Relaxed structures: R-3m RbLaO2(0001) on P42/nmc HfO2(101)

2 cells of RbLaO2(0001) on 1 of HfO2(101), with [11-20] along [010]; the film is strained by −2.8% and −4.2% in the plane and +2.6% along its normal. The learned potential PET-MAD placed the film on the substrate, for up to three pairs of terminations. DFT then relaxed up to 6 Å on each side of the interface, with the rest of the substrate held and the rest of the film rigid, and the same atoms of each slab alone.

The interface (14 Hf, 6 La, 40 O and 6 Rb atoms), relaxed in r2SCAN+rVV10:
66
Lattice="3.5642 0 0 0 6.265 0 0 0 56" pbc="T T F"
O 1.766 5.683 7.308
O 0 2.238 7.512
Hf 1.776 1.302 8.143
Hf 0.012 4.524 8.239
O 1.786 3.644 8.824
O 3.558 0.114 9.068
O 1.778 1.509 10.21
O 0.002 4.261 10.473
Hf 0.001 0.277 11.113
Hf 1.781 3.38 11.069
O 1.782 5.679 11.696
O 0 2.149 11.963
O 1.782 3.565 13.153
O 0 0.022 13.437
Hf 0 2.3 14.028
Hf 1.782 5.433 14.028
O 1.782 1.446 14.618
O 0 4.168 14.903
O 1.782 5.593 16.084
O 0 2.05 16.368
Hf 1.782 1.196 16.959
Hf 0 4.328 16.959
O 1.782 3.474 17.55
O 0 6.196 17.834
O 1.782 1.356 19.015
O 0 4.077 19.299
Hf 0 0.091 19.89
Hf 1.782 3.223 19.89
O 1.782 5.502 20.481
O 0 1.959 20.765
O 1.782 3.371 21.958
O 3.563 6.126 22.238
Hf 3.563 2.134 22.843
Hf 1.781 5.246 22.807
O 1.782 1.272 23.469
O 3.564 4.014 23.696
O 1.781 5.411 24.853
O 3.563 1.893 25.123
Hf 1.781 1.008 25.689
Hf 3.563 4.208 25.755
O 1.781 3.299 26.407
O 3.563 6.083 26.622
Rb 1.765 5.236 29.295
O 3.545 0.097 31.032
O 1.762 3.448 31.221
La 1.762 1.293 32.197
La 3.545 4.411 32.494
O 3.544 2.258 33.553
O 1.762 5.532 33.655
Rb 3.544 0.255 35.668
Rb 1.762 3.387 35.668
O 1.76 1.294 37.745
O 3.542 4.426 37.745
La 3.542 2.343 38.998
La 1.76 5.476 38.998
O 3.543 0.259 40.251
O 1.761 3.391 40.251
Rb 1.762 1.299 42.327
Rb 3.544 4.431 42.327
O 1.759 5.434 44.306
O 3.542 2.426 44.4
La 3.542 0.282 45.496
La 1.758 3.401 45.769
O 1.763 1.256 46.741
O 3.542 4.581 46.926
Rb 1.762 5.725 48.726

The strained slab of R-3m RbLaO2(0001) alone (6 La, 12 O and 6 Rb atoms), relaxed in r2SCAN+rVV10:
24
Lattice="3.5642 0 0 0 6.265 0 0 0 33.6" pbc="T T F"
Rb 1.755 5.191 7.12
O 3.537 0.059 8.803
O 1.755 3.424 9.018
La 1.755 1.268 9.995
La 3.537 4.386 10.303
O 3.537 2.228 11.341
O 1.755 5.517 11.448
Rb 3.538 0.236 13.472
Rb 1.756 3.369 13.472
O 1.754 1.275 15.549
O 3.536 4.408 15.549
La 3.536 2.325 16.802
La 1.754 5.457 16.802
O 3.537 0.24 18.055
O 1.755 3.373 18.055
Rb 1.756 1.28 20.13
Rb 3.538 4.413 20.13
O 1.753 5.415 22.11
O 3.536 2.407 22.203
La 3.535 0.264 23.3
La 1.752 3.382 23.572
O 1.757 1.238 24.544
O 3.536 4.563 24.73
Rb 1.756 5.706 26.529
